Relaxed point defects in GaAlP2 (P-4m2)

Each is one defect in a periodic cell, named by the atoms that it adds and removes. Nearby atoms may have rearranged, and its site needn't be the most stable one. Unless it was free, the lattice is the bulk crystal's, which may come from another functional.

One P vacancy (Al12Ga12P23, atomic moments summing to 0.4 μB), relaxed in r2SCAN:
47
Lattice="-3.8667 -7.7333 -5.4636 3.8667 -7.7333 5.4636 -7.7333 3.8667 5.4636" pbc="T T T"
Al -1.948 -9.666 -2.752
Al -2.329 -5.806 -2.764
Al -5.441 -5.802 -2.703
P -1.941 -11.623 -1.406
P -5.77 -7.746 -1.358
P -1.98 -7.745 -1.393
P -1.983 -3.863 -1.383
P -5.775 -3.867 -1.341
Ga -3.834 -11.633 0.015
Ga -3.861 -7.774 0.028
Ga -7.744 -3.857 -0.001
Ga -3.868 -3.835 0.039
P -7.748 -5.809 1.348
P -0.023 -5.81 1.341
P -3.824 -9.698 1.382
P 0.025 -9.734 1.355
P -3.867 -5.811 1.372
P -7.933 -1.941 1.4
P -3.924 -1.92 1.413
P -0.031 -1.881 1.352
Al -5.779 -9.679 2.693
Al -5.816 -5.806 2.712
Al -1.94 -5.818 2.741
Al -5.92 -1.937 2.727
Al -1.893 -9.685 2.756
Al -1.955 -1.935 2.751
P -5.78 -11.597 4.059
P -5.776 -7.756 4.062
P -1.913 -7.748 4.119
P 1.926 -7.727 4.068
P -5.814 -3.881 4.077
P -1.908 -3.884 4.099
P -5.813 0.001 4.077
Ga -7.72 -11.527 5.41
Ga -7.721 -7.804 5.394
Ga -7.757 -3.888 5.419
Ga -3.863 -3.878 5.438
Ga -7.763 0.011 5.418
Ga -3.867 -0.002 5.435
Ga -3.869 -7.765 5.471
Ga 0.026 -7.728 5.492
P -3.804 -5.81 6.815
P -3.857 -1.943 6.8
P 0.206 -5.807 6.875
Al -5.808 -1.943 8.145
Al -5.753 -5.813 8.18
Al -1.833 -5.81 8.17

One interstitial H atom (Al12Ga12HP24, charge +1), loosely relaxed in r2SCAN:
49
Lattice="-3.8667 -7.7333 -5.4636 3.8667 -7.7333 5.4636 -7.7333 3.8667 5.4636" pbc="T T T"
H -3.07 -5.977 -3.403
Al -5.923 -5.804 -2.701
P -1.954 -11.591 -1.389
P -5.799 -7.735 -1.369
P -5.812 -3.866 -1.37
P -1.909 -7.769 -1.319
P -1.92 -3.821 -1.321
Ga -3.879 -7.713 0.017
Ga -7.744 -3.892 0.003
Ga -3.888 -3.884 0.014
P -0.28 -13.55 1.181
P -7.67 -1.93 1.341
P -3.875 -9.661 1.358
P -0.01 -9.687 1.383
P -7.718 -5.806 1.37
P -3.866 -5.797 1.379
P 0.001 -5.798 1.377
P -3.844 -1.937 1.355
P 0.012 -1.912 1.381
Al -5.803 -9.667 2.724
Al -1.955 -9.666 2.731
Al -9.646 -5.793 2.716
Al -5.794 -5.797 2.742
Al -1.931 -5.795 2.738
Al -5.747 -1.931 2.737
Al -1.928 -1.932 2.731
Al -9.229 -1.922 3.034
P -5.806 -11.598 4.091
P -5.794 -7.739 4.094
P -1.945 -7.734 4.085
P 1.894 -7.747 4.053
P -5.796 -3.863 4.099
P -1.938 -3.86 4.087
P -5.798 0.002 4.098
Ga -7.741 -7.668 5.404
Ga -3.864 -7.706 5.461
Ga -0.018 -7.743 5.451
Ga -7.694 -3.882 5.51
Ga -3.861 -3.857 5.462
Ga -0.014 -3.855 5.457
Ga -7.699 0.016 5.507
Ga -3.864 -0.005 5.468
P -3.876 -5.791 6.826
P -0.055 -5.802 6.806
P -3.867 -1.933 6.83
Al -5.8 -5.806 8.17
Al -1.957 -5.802 8.195
Al -5.797 -1.929 8.185
Ga -3.906 -3.942 10.843

One interstitial H atom (Al12Ga12HP24, charge -1), loosely relaxed in r2SCAN:
49
Lattice="-3.8667 -7.7333 -5.4636 3.8667 -7.7333 5.4636 -7.7333 3.8667 5.4636" pbc="T T T"
Al -5.746 -5.794 -2.725
P -5.736 -7.722 -1.37
P -1.926 -11.542 -1.292
P -1.884 -7.729 -1.302
P -5.757 -3.868 -1.347
P -1.865 -3.885 -1.324
Ga -7.696 -7.708 -0.059
Ga -11.558 -3.887 0.032
Ga -7.689 -3.88 0.025
Ga -3.815 -3.876 0.018
Ga -3.856 -11.544 0.08
Ga -3.836 -7.766 0.069
Ga 0.059 -7.705 0.086
P 0.051 -13.529 1.383
P 0.02 -9.66 1.434
P -7.694 -5.82 1.383
P -3.796 -5.798 1.399
P 0.058 -1.95 1.419
P -7.706 -1.933 1.382
P -3.828 -1.944 1.398
P -3.952 -9.653 1.5
P 0.178 -5.811 1.491
Al -5.752 -5.795 2.737
Al -1.825 -5.808 2.738
Al -5.772 -1.936 2.747
Al -1.944 -9.661 2.756
Al 1.963 -9.684 2.778
Al -9.616 -5.789 2.785
Al -9.634 -1.947 2.774
Al -1.883 -1.943 2.759
Al -6.065 -9.657 2.9
H -7.703 -9.658 3.795
P -5.756 -11.648 4.14
P -5.766 -7.667 4.142
P -1.9 -7.732 4.126
P -5.793 -3.873 4.089
P -1.882 -3.884 4.106
P -5.785 0.008 4.084
P 1.969 -7.795 4.157
Ga -3.839 -3.888 5.411
Ga -7.707 -7.707 5.488
Ga -3.835 -7.714 5.487
Ga 0.036 -7.742 5.491
Ga -7.665 -0.047 5.548
P -3.824 -1.927 6.668
P -3.848 -5.78 6.848
P 0.037 -5.8 6.851
Al -1.906 -5.796 8.201
Al -5.424 -1.929 8.398

One interstitial H atom (Al12Ga12HP24, atomic moments summing to 0.3 μB), loosely relaxed in r2SCAN:
49
Lattice="-3.8667 -7.7333 -5.4636 3.8667 -7.7333 5.4636 -7.7333 3.8667 5.4636" pbc="T T T"
H -2.897 -5.794 -3.509
Al -5.867 -5.806 -2.706
P -1.969 -11.59 -1.406
P -5.806 -7.737 -1.364
P -5.809 -3.876 -1.366
P -1.94 -7.799 -1.315
P -1.942 -3.814 -1.317
Ga -0.041 -11.554 -0.058
Ga 0.008 -7.755 0.028
Ga -3.885 -7.728 0.022
Ga -7.753 -3.887 -0.022
Ga -3.887 -3.862 0.027
Ga 0.009 -3.848 0.02
P -0.208 -13.544 1.204
P -7.693 -1.932 1.282
P -3.884 -9.671 1.375
P -0.01 -9.699 1.385
P -7.743 -5.8 1.361
P -3.877 -5.799 1.377
P -0.012 -5.799 1.361
P -3.886 -1.931 1.393
P -0.007 -1.909 1.386
Al -5.825 -9.671 2.722
Al -1.949 -9.677 2.736
Al -9.673 -5.788 2.717
Al -5.813 -5.796 2.728
Al -1.931 -5.799 2.731
Al 1.915 -5.806 2.719
Al -1.946 -1.93 2.733
Al -5.844 -1.931 2.756
Al -8.865 -1.939 3.286
P -5.822 -11.606 4.075
P 1.891 -7.753 4.058
P -5.828 -7.734 4.075
P -1.946 -7.734 4.08
P -5.815 -3.881 4.095
P -1.943 -3.866 4.087
P -5.809 0.021 4.092
Ga -3.888 -7.722 5.428
Ga -0.021 -7.755 5.461
Ga -3.879 -3.876 5.45
Ga -0.015 -3.86 5.456
Ga -3.881 0.001 5.459
P -3.88 -5.811 6.815
P -0.026 -5.804 6.812
P -3.886 -1.94 6.817
Al -5.806 -5.823 8.177
Al -1.951 -5.803 8.182
Ga -3.907 -3.928 10.863

One interstitial Cu atom (Al12CuGa12P24, charge -1), loosely relaxed in r2SCAN:
49
Lattice="-3.8667 -7.7333 -5.4636 3.8667 -7.7333 5.4636 -7.7333 3.8667 5.4636" pbc="T T T"
Al -1.94 -9.71 -2.684
Al -5.783 -5.821 -2.749
Al -1.939 -5.782 -2.698
P -1.958 -11.643 -1.351
P -5.777 -7.735 -1.366
P -5.713 -3.863 -1.439
P -1.929 -3.841 -1.364
P -1.953 -7.741 -1.347
Ga -7.598 -3.857 -0.058
Ga -0.009 -11.611 0
Ga -7.705 -7.735 0.009
Ga -0.002 -7.726 0.008
Ga -3.849 -3.852 0.015
Ga -3.838 -7.738 0.055
P 0.003 -9.671 1.337
Cu -9.601 -3.893 1.335
P 0 -13.534 1.357
P -3.888 -9.693 1.384
P -7.745 -5.797 1.364
P -3.882 -5.777 1.375
P -0.012 -5.785 1.359
P -0.013 -1.962 1.377
P -7.742 -1.916 1.358
P -3.873 -1.93 1.372
Al -5.812 -9.687 2.737
Al -1.92 -9.651 2.692
Al -5.813 -5.794 2.73
Al -1.936 -5.792 2.724
Al 1.919 -5.81 2.718
Al -5.808 -1.924 2.727
Al -1.934 -1.937 2.741
P -5.779 -11.605 4.104
P -5.808 -7.735 4.084
P -1.926 -7.733 4.07
P 1.9 -7.743 4.056
P -5.817 -3.859 4.082
P -1.945 -3.87 4.103
P -5.796 0.003 4.095
Ga 3.813 -7.746 5.438
Ga -3.85 -7.721 5.463
Ga 0.003 -7.736 5.467
Ga -3.889 -3.864 5.464
Ga -0.028 -3.887 5.493
Ga -7.727 0.003 5.47
P -3.873 -5.788 6.83
P -0.007 -5.813 6.845
P -3.879 -1.945 6.833
Al -5.81 -5.801 8.174
Al -1.935 -5.793 8.198

One interstitial C atom (Al12CGa12P24, charge +2), loosely relaxed in r2SCAN:
49
Lattice="-3.8667 -7.7333 -5.4636 3.8667 -7.7333 5.4636 -7.7333 3.8667 5.4636" pbc="T T T"
C -3.871 -5.789 -3.412
Al -5.719 -5.805 -2.551
Al -2.009 -5.807 -2.566
P -1.982 -11.595 -1.388
P -5.772 -7.776 -1.29
P -1.943 -7.777 -1.302
P -5.79 -3.843 -1.277
P -1.942 -3.844 -1.294
Ga -7.73 -7.75 0.029
Ga 0.016 -7.703 0.032
Ga 0.018 -3.929 0.03
Ga -3.867 -11.609 0.076
Ga -3.856 -7.757 0.082
Ga -7.73 -3.877 0.082
Ga -3.862 -3.853 0.081
P 0.038 -13.559 0.432
P -3.844 -9.686 1.43
P -0.004 -9.627 1.429
P -7.722 -5.823 1.397
P -3.826 -5.805 1.407
P -0.002 -5.818 1.417
P -0.027 -2.004 1.422
P -7.834 -1.949 1.443
P -3.894 -1.942 1.444
Al -5.801 -9.681 2.727
Al -9.661 -5.768 2.717
Al -5.767 -5.762 2.721
Al -1.94 -9.672 2.809
Al -1.923 -5.814 2.8
Al -5.85 -1.95 2.777
Al -1.969 -1.95 2.799
P -5.725 -11.647 4.064
P 1.883 -7.772 4.064
P -5.73 -7.723 4.076
P -5.793 -3.88 4.135
P -1.912 -3.882 4.15
P -5.791 -0.019 4.13
P -1.912 -7.746 4.164
Ga -7.722 -7.277 5.184
Ga -7.722 3.358 5.157
Ga -3.838 -7.759 5.534
Ga 0.008 -7.765 5.543
Ga -3.853 -3.888 5.492
P -3.852 -1.951 6.85
P -3.818 -5.817 6.859
P 0.142 -5.819 6.88
Al -5.764 -5.86 8.181
Al -1.843 -5.873 8.172
Al -5.774 -1.947 8.18

One interstitial C atom (Al12CGa12P24, atomic moments summing to 1 μB), loosely relaxed in r2SCAN:
49
Lattice="-3.8667 -7.7333 -5.4636 3.8667 -7.7333 5.4636 -7.7333 3.8667 5.4636" pbc="T T T"
C -3.855 -5.81 -3.092
Al -1.957 -9.604 -2.758
Al -5.705 -5.808 -2.482
Al -2.013 -5.799 -2.489
P -1.989 -11.56 -1.476
P -1.89 -7.79 -1.271
P -1.892 -3.812 -1.269
P -5.814 -7.796 -1.248
P -5.826 -3.819 -1.245
Ga -3.815 -11.628 0.035
Ga -3.847 -3.833 0.049
Ga -3.842 -7.763 0.056
Ga 0.038 -7.773 0.061
Ga -7.771 -3.845 0.075
Ga 0.031 -3.85 0.065
P -0.148 -13.55 0.678
P -3.823 -9.701 1.402
P 0.016 -9.75 1.361
P -7.738 -5.804 1.391
P -3.827 -5.791 1.373
P 0.006 -5.817 1.388
P -3.894 -1.929 1.44
P -0.023 -1.879 1.371
P -7.868 -1.928 1.454
Al -5.772 -9.694 2.72
Al -5.764 -5.771 2.699
Al 1.931 -5.827 2.729
Al -1.902 -9.7 2.772
Al -1.917 -5.819 2.77
Al -5.866 -1.942 2.768
Al -1.942 -1.926 2.778
P -5.731 -11.663 4.025
P 1.869 -7.821 3.986
P -5.726 -7.713 4.011
P -1.901 -7.761 4.132
P -5.789 -3.883 4.12
P -1.893 -3.881 4.122
P -5.797 -0.01 4.125
Ga -7.731 -7.564 5.198
Ga -3.859 -7.769 5.482
Ga 0.048 -7.762 5.499
Ga -3.839 -3.888 5.471
Ga -3.888 -0.034 5.523
P -3.806 -5.833 6.827
P 0.175 -5.833 6.872
P -3.862 -1.972 6.866
Al -5.772 -5.889 8.143
Al -1.824 -5.86 8.151
Ga -3.874 -4.069 10.663

One interstitial C atom (Al12CGa12P24, charge -2), loosely relaxed in r2SCAN:
49
Lattice="-3.8667 -7.7333 -5.4636 3.8667 -7.7333 5.4636 -7.7333 3.8667 5.4636" pbc="T T T"
Al -5.731 -5.926 -2.861
Al -1.976 -9.642 -2.732
P -5.761 -4.072 -1.523
P -2.006 -11.572 -1.36
P -5.811 -7.76 -1.372
P -1.938 -7.654 -1.44
P -2.011 -3.801 -1.339
Ga -7.815 -4.322 -0.271
Ga -0.065 -11.586 0.02
Ga -3.859 -7.703 -0.016
Ga -0.048 -7.744 0.003
Ga -3.973 -3.825 0.029
Ga -0.038 -3.842 -0.038
P -6.997 -2.425 0.441
P 0.088 -13.574 1.299
P -0.126 -9.653 1.424
P -3.903 -9.642 1.389
P -7.781 -5.952 1.385
P -3.908 -5.781 1.38
P -0.049 -5.778 1.352
P -3.949 -1.896 1.415
P -0.032 -1.925 1.357
C -7.834 -1.377 1.705
Al -9.488 -1.769 2.634
Al -6.099 -1.836 2.586
Al 1.858 -9.623 2.733
Al -5.841 -5.794 2.745
Al 1.88 -5.77 2.722
Al -1.977 -1.918 2.702
Al -5.831 -9.658 2.754
Al -1.966 -5.786 2.754
Al -2.072 -9.69 2.92
P -5.894 -11.695 3.968
P -5.907 -3.796 4.016
P -5.841 -7.732 4.14
P 1.865 -7.697 4.096
P -1.986 -3.833 4.081
P -5.828 0.01 4.081
P -2.058 -7.675 4.161
Ga -3.964 -3.795 5.401
Ga -3.911 -0.058 5.439
Ga -0.079 -7.742 5.454
Ga -0.065 -3.856 5.486
Ga -4.009 -7.729 5.694
P -0.028 -5.819 6.811
P -3.976 -5.676 6.792
P -3.908 -1.936 6.83
Al -2.025 -5.852 8.106
Ga -3.885 -3.891 10.872

One interstitial C atom (Al12CGa12P24, charge -1, atomic moments summing to 0.5 μB), loosely relaxed in r2SCAN:
49
Lattice="-3.8667 -7.7333 -5.4636 3.8667 -7.7333 5.4636 -7.7333 3.8667 5.4636" pbc="T T T"
Al -5.74 -5.921 -2.872
Al -2.001 -9.651 -2.728
P -5.773 -4.052 -1.542
P -2.003 -11.58 -1.362
P -5.837 -7.764 -1.393
P -1.944 -7.664 -1.444
P -2.002 -3.812 -1.354
Ga -7.779 -4.37 -0.242
Ga -0.059 -11.589 0.011
Ga -3.883 -7.716 -0.042
Ga -0.056 -7.735 -0.007
Ga -3.961 -3.856 -0.009
Ga -0.059 -3.84 -0.007
P -7.034 -2.396 0.431
P 0.094 -13.567 1.306
P -3.907 -9.645 1.365
P -0.093 -9.649 1.398
P -7.782 -5.963 1.411
P -3.921 -5.796 1.356
P -0.052 -5.786 1.358
P -4.01 -1.923 1.389
P -0.063 -1.922 1.367
C -7.814 -1.411 1.681
Al -9.493 -1.8 2.642
Al 1.861 -9.618 2.745
Al -1.985 -5.799 2.736
Al 1.877 -5.779 2.727
Al -2.023 -1.938 2.699
Al -6.072 -1.771 2.681
Al -2.033 -9.685 2.828
Al -5.818 -9.644 2.756
Al -5.831 -5.792 2.755
P -5.864 -11.66 4.008
P -5.902 -3.782 4.023
P -2.057 -7.7 4.135
P 1.865 -7.7 4.108
P -1.994 -3.854 4.075
P -5.839 0.061 4.123
P -5.82 -7.719 4.155
Ga -0.093 -7.747 5.445
Ga -3.954 -3.8 5.406
Ga -0.068 -3.862 5.473
Ga -3.9 -0.071 5.457
Ga -3.96 -7.671 5.689
P -0.033 -5.822 6.8
P -3.957 -5.663 6.828
P -3.905 -1.949 6.843
Al -1.997 -5.81 8.128
Ga -3.885 -3.887 10.884

One interstitial C atom (Al12CGa12P24, charge +1, atomic moments summing to 0.5 μB), loosely relaxed in r2SCAN:
49
Lattice="-3.8667 -7.7333 -5.4636 3.8667 -7.7333 5.4636 -7.7333 3.8667 5.4636" pbc="T T T"
C -3.884 -5.788 -3.174
Al -1.941 -9.626 -2.74
Al -5.745 -5.846 -2.48
Al -2.003 -5.768 -2.496
P -1.963 -11.598 -1.423
P -1.918 -7.776 -1.292
P -5.82 -3.843 -1.261
P -1.911 -3.795 -1.278
P -5.812 -7.816 -1.247
Ga -3.829 -11.628 0.05
Ga 0.031 -7.744 0.044
Ga -3.849 -7.763 0.064
Ga -7.771 -3.853 0.08
Ga 0.023 -3.873 0.054
Ga -3.858 -3.84 0.054
P 0.035 -13.559 0.642
P -3.822 -9.702 1.402
P 0.011 -9.713 1.366
P -7.738 -5.808 1.392
P -3.823 -5.793 1.371
P 0 -5.814 1.394
P -7.861 -1.924 1.449
P -3.901 -1.937 1.439
P -0.029 -1.929 1.402
Al -5.773 -9.685 2.711
Al -5.758 -5.749 2.688
Al -1.911 -9.706 2.775
Al -1.921 -5.825 2.776
Al -1.961 -1.953 2.789
Al -5.863 -1.932 2.774
P -5.749 -11.641 4.048
P 1.851 -7.799 4.008
P -5.69 -7.698 3.991
P -1.905 -7.767 4.132
P -5.793 -3.875 4.116
P -1.897 -3.895 4.133
P -5.801 0.001 4.129
Ga -7.664 -7.487 5.183
Ga -3.844 -7.76 5.489
Ga 0.017 -7.767 5.514
Ga -3.847 -3.884 5.472
Ga -3.893 -0.031 5.522
P -3.813 -5.822 6.829
P 0.155 -5.834 6.877
P -3.857 -1.969 6.863
Al -5.77 -5.862 8.145
Al -1.844 -5.853 8.162
Al -5.794 -1.959 8.18
Ga -3.911 -4.168 10.666

One interstitial B atom (Al12BGa12P24, charge +3), loosely relaxed in r2SCAN:
49
Lattice="-3.8667 -7.7333 -5.4636 3.8667 -7.7333 5.4636 -7.7333 3.8667 5.4636" pbc="T T T"
P -3.863 -5.976 -3.962
B -3.866 -7.731 -2.746
Al -5.881 -5.723 -2.722
P -5.612 -7.736 -1.485
P -2.108 -7.743 -1.493
P -1.955 -11.65 -1.36
P -5.793 -3.85 -1.344
P -1.95 -3.812 -1.341
Ga -3.883 -3.863 0.032
Ga -7.726 -3.847 0.003
Ga -3.864 -7.742 0.157
P -7.684 -5.801 1.334
P -3.863 -9.707 1.388
P -0.031 -9.682 1.381
P -3.863 -5.781 1.399
P -0.022 -5.79 1.369
P -7.714 -1.923 1.355
P -3.882 -1.918 1.356
P 0.009 -1.745 1.496
Al -5.797 -9.678 2.729
Al -9.569 -5.885 2.728
Al -2.008 -2.012 2.736
Al -9.578 -1.854 2.744
Al -5.805 -1.935 2.723
Al -1.951 -9.663 2.763
Al -5.799 -5.822 2.752
Al -1.943 -5.811 2.757
P -5.763 -11.606 4.076
P -5.784 -7.766 4.104
P -1.932 -7.734 4.097
P 1.901 -7.73 4.064
P -5.813 -3.869 4.072
P -1.945 -3.89 4.106
P -5.773 0.031 4.066
Ga -7.729 -7.651 5.383
Ga -7.715 -0.076 5.387
Ga -3.848 -7.725 5.466
Ga -0.01 -7.729 5.455
Ga -7.654 -3.874 5.505
Ga -3.879 -3.887 5.457
Ga -0.025 -3.876 5.468
Ga -3.934 -0.015 5.515
P -3.873 -5.802 6.819
P -0.011 -5.806 6.808
P -3.841 -1.952 6.807
Al -5.786 -5.783 8.171
Al -1.938 -5.777 8.156
Al -5.784 -1.946 8.162
Ga -3.862 -3.856 10.768

One interstitial B atom (Al12BGa12P24, charge -1), loosely relaxed in r2SCAN:
49
Lattice="-3.8667 -7.7333 -5.4636 3.8667 -7.7333 5.4636 -7.7333 3.8667 5.4636" pbc="T T T"
Al -5.804 -5.882 -2.76
Al -2.049 -5.716 -2.69
P -1.978 -11.466 -1.461
P -5.796 -7.806 -1.368
P -1.96 -7.66 -1.36
P -5.635 -3.947 -1.442
P -1.946 -3.796 -1.321
Ga -3.816 -11.629 -0.018
Ga -0.137 -11.595 -0.03
Ga -3.864 -7.795 0.017
Ga -0.036 -7.734 0.002
Ga 0.003 -3.848 0.011
Ga -7.247 -4.494 0.076
Ga -3.81 -3.886 0.064
B -8.835 -3.408 0.626
P -0.071 -13.538 1.337
P -0.025 -1.89 1.309
P -3.9 -9.704 1.41
P -0.056 -9.665 1.375
P -3.857 -5.847 1.39
P -0.022 -5.789 1.359
P -3.916 -1.963 1.42
P -7.936 -1.861 1.378
P -7.615 -6.272 1.481
Al -9.509 -4.961 2.053
Al 1.864 -9.631 2.749
Al -5.919 -1.981 2.696
Al -1.912 -1.983 2.73
Al -5.814 -9.656 2.797
Al -1.973 -9.663 2.771
Al -5.743 -5.895 2.81
Al -1.928 -5.829 2.753
Al 1.877 -5.721 2.778
P 1.749 -7.692 4.071
P -5.831 -3.903 4.09
P -1.943 -3.903 4.115
P -5.817 -0.046 4.088
P -5.819 -7.746 4.203
P -2.007 -7.744 4.153
P -5.843 -11.447 4.343
Ga 3.657 -7.708 5.401
Ga -3.864 -0.275 5.425
Ga -0.093 -7.745 5.531
Ga -3.877 -3.939 5.488
Ga -3.917 -7.686 5.568
P -0.051 -5.801 6.893
P -3.889 -2.076 6.894
P -3.855 -5.773 6.95
Al -1.903 -5.709 8.369

One interstitial B atom (Al12BGa12P24, charge -3), loosely relaxed in r2SCAN:
49
Lattice="-3.8667 -7.7333 -5.4636 3.8667 -7.7333 5.4636 -7.7333 3.8667 5.4636" pbc="T T T"
Ga -3.526 -7.715 -4.912
Al -5.858 -5.682 -2.716
P -1.969 -11.561 -1.454
P -5.724 -7.764 -1.516
P -1.972 -3.932 -1.471
P -1.926 -7.798 -1.388
P -5.951 -3.838 -1.271
Ga -0.07 -11.439 -0.075
Ga -3.832 -7.762 -0.061
Ga -3.912 -3.882 -0.099
Ga -8.112 -3.879 0.527
P -0.176 -13.258 1.311
P -7.604 -6.037 1.324
P -3.839 -5.805 1.312
P 0.057 -5.832 1.326
P -0.09 -2.202 1.266
P -3.861 -1.947 1.294
P -7.642 -1.719 1.331
P -3.895 -9.673 1.379
P -0.009 -9.604 1.371
B -9.71 -3.866 2.121
Al -9.679 -5.881 2.492
Al -9.732 -1.858 2.472
Al -1.888 -5.788 2.637
Al -1.926 -2.004 2.64
Al -1.942 -9.712 2.748
Al -5.742 -5.841 2.696
Al -5.763 -1.896 2.671
Al -5.793 -9.697 2.795
Al 1.92 -9.633 2.764
P -1.881 -7.691 4.005
P -5.801 -3.866 4.029
P -5.777 -7.713 4.108
P -1.957 -3.887 4.066
P -5.757 -0.021 4.075
P -5.81 -11.599 4.187
P 2.05 -7.732 4.166
Ga -7.785 -0.148 5.337
Ga 0.057 -7.713 5.404
Ga -3.765 -7.634 5.406
Ga -7.759 -3.865 5.399
Ga -0.004 -3.858 5.439
Ga -3.739 -0.115 5.376
Ga -3.884 -3.882 5.45
P -3.875 -5.77 6.841
P -0.053 -5.787 6.821
P -3.835 -1.978 6.827
Al -1.949 -5.768 8.241
Al -5.773 -1.975 8.222

One interstitial B atom (Al12BGa12P24, charge -2, atomic moments summing to 0.4 μB), loosely relaxed in r2SCAN:
49
Lattice="-3.8667 -7.7333 -5.4636 3.8667 -7.7333 5.4636 -7.7333 3.8667 5.4636" pbc="T T T"
Al -5.818 -5.841 -2.735
Al -2.051 -5.717 -2.694
P -2.003 -11.476 -1.435
P -5.803 -7.791 -1.372
P -1.962 -7.679 -1.377
P -5.68 -3.938 -1.4
P -1.933 -3.797 -1.342
Ga -0.134 -11.602 -0.045
Ga -3.862 -7.795 0.016
Ga -0.04 -7.726 0.01
Ga -3.815 -3.882 0.026
Ga -6.996 -4.411 0.506
B -8.786 -3.451 0.557
P -7.973 -1.857 1.338
P -0.035 -1.876 1.29
P -0.083 -13.528 1.353
P -3.905 -9.713 1.405
P -0.065 -9.672 1.366
P -3.851 -5.84 1.375
P -0.012 -5.773 1.365
P -3.909 -1.961 1.4
P -7.736 -6.408 1.622
Al -9.515 -4.923 1.989
Al -5.942 -2.075 2.626
Al 1.867 -9.636 2.731
Al -5.791 -5.838 2.735
Al -1.929 -5.831 2.747
Al -1.917 -1.974 2.724
Al -1.977 -9.697 2.778
Al -5.826 -9.634 2.798
Al 1.892 -5.709 2.783
P -5.836 -0.088 4.043
P -2 -7.751 4.142
P 1.771 -7.695 4.052
P -5.834 -3.915 4.116
P -1.933 -3.903 4.11
P -5.816 -7.703 4.176
P -5.822 -11.45 4.309
Ga 3.693 -7.674 5.379
Ga -3.897 -0.233 5.401
Ga -3.929 -7.677 5.545
Ga -0.079 -7.741 5.516
Ga -3.871 -3.937 5.491
Ga 0.053 -3.927 5.471
Ga -7.722 0.024 5.458
P -3.849 -5.775 6.939
P -0.069 -5.825 6.914
P -3.89 -2.058 6.869
Al -1.916 -5.725 8.381

One interstitial B atom (Al12BGa12P24, atomic moments summing to 0.5 μB), loosely relaxed in r2SCAN:
49
Lattice="-3.8667 -7.7333 -5.4636 3.8667 -7.7333 5.4636 -7.7333 3.8667 5.4636" pbc="T T T"
Al -5.818 -5.859 -2.75
Al -2.039 -5.795 -2.709
P -1.96 -11.435 -1.481
P -5.797 -7.785 -1.37
P -5.665 -3.892 -1.443
P -1.938 -3.838 -1.372
P -1.964 -7.672 -1.309
Ga -3.808 -11.603 -0.035
Ga -0.12 -11.581 -0.042
Ga -3.886 -7.77 0.036
Ga -0.024 -7.736 0.028
Ga -7.329 -4.359 0.01
Ga -3.808 -3.885 0.039
Ga -0.014 -3.885 -0.004
B -9.083 -3.404 0.748
P -0.075 -13.525 1.337
P -7.871 -1.967 1.33
P -0.056 -1.934 1.314
P -3.893 -9.693 1.402
P -0.032 -9.67 1.374
P -7.616 -6.127 1.433
P -3.858 -5.823 1.39
P -0.012 -5.795 1.373
P -3.906 -1.96 1.4
Al -9.591 -5.079 2.189
Al -1.958 -9.629 2.736
Al 1.883 -9.64 2.746
Al -5.867 -2.019 2.726
Al -1.935 -1.978 2.742
Al -5.788 -9.663 2.8
Al -5.735 -5.869 2.81
Al -1.928 -5.804 2.751
Al 1.895 -5.707 2.776
P -1.98 -7.73 4.131
P 1.787 -7.687 4.063
P -5.82 -3.912 4.125
P -1.942 -3.889 4.125
P -5.812 -0.068 4.097
P -5.812 -7.749 4.18
P -5.81 -11.5 4.336
Ga -3.851 -0.229 5.444
Ga -3.89 -7.721 5.523
Ga -0.071 -7.739 5.518
Ga 3.654 -7.736 5.454
Ga -3.863 -3.941 5.503
P -3.849 -5.811 6.938
P -0.039 -5.785 6.871
P -3.869 -2.055 6.903
Al -1.901 -5.774 8.336

One interstitial B atom (Al12BGa12P24, charge +2, atomic moments summing to 0.5 μB), relaxed in r2SCAN:
49
Lattice="-3.8667 -7.7333 -5.4636 3.8667 -7.7333 5.4636 -7.7333 3.8667 5.4636" pbc="T T T"
B -3.866 -7.737 -2.751
Al -5.872 -5.729 -2.724
P -5.651 -7.737 -1.468
P -2.079 -7.739 -1.473
P -1.94 -11.646 -1.359
P -5.795 -3.849 -1.347
P -1.927 -3.824 -1.347
Ga -7.729 -3.851 0.006
Ga -3.866 -3.868 0.013
Ga -3.87 -7.739 0.137
P -7.69 -5.803 1.34
P -3.868 -9.7 1.387
P -0.03 -9.679 1.365
P -3.864 -5.779 1.397
P -0.021 -5.79 1.356
P -7.716 -1.92 1.354
P -3.882 -1.929 1.356
P 0.007 -13.686 1.491
P 0.014 -1.778 1.489
Al -5.806 -9.671 2.725
Al -9.573 -5.881 2.734
Al -1.934 -5.806 2.749
Al -2.001 -2.007 2.735
Al -9.583 -1.857 2.747
Al -5.805 -1.933 2.73
Al -1.943 -9.663 2.753
Al -5.799 -5.812 2.752
P -5.767 -11.601 4.071
P -5.798 -7.759 4.1
P -1.931 -7.732 4.093
P 1.906 -7.732 4.065
P -5.822 -3.868 4.083
P -1.95 -3.886 4.108
P -5.769 0.022 4.075
Ga -7.729 -7.714 5.437
Ga -7.7 -0.016 5.437
Ga -3.858 -7.724 5.456
Ga -0.005 -7.734 5.456
Ga -7.723 -3.871 5.465
Ga -3.889 -3.886 5.467
Ga -0.016 -3.869 5.458
Ga -3.871 -0.008 5.475
P -3.874 -5.807 6.827
P -0.01 -5.803 6.807
P -3.852 -1.945 6.808
Al -5.8 -5.791 8.172
Al -1.934 -5.789 8.167
Al -5.794 -1.945 8.161
Ga -3.86 -3.863 10.791
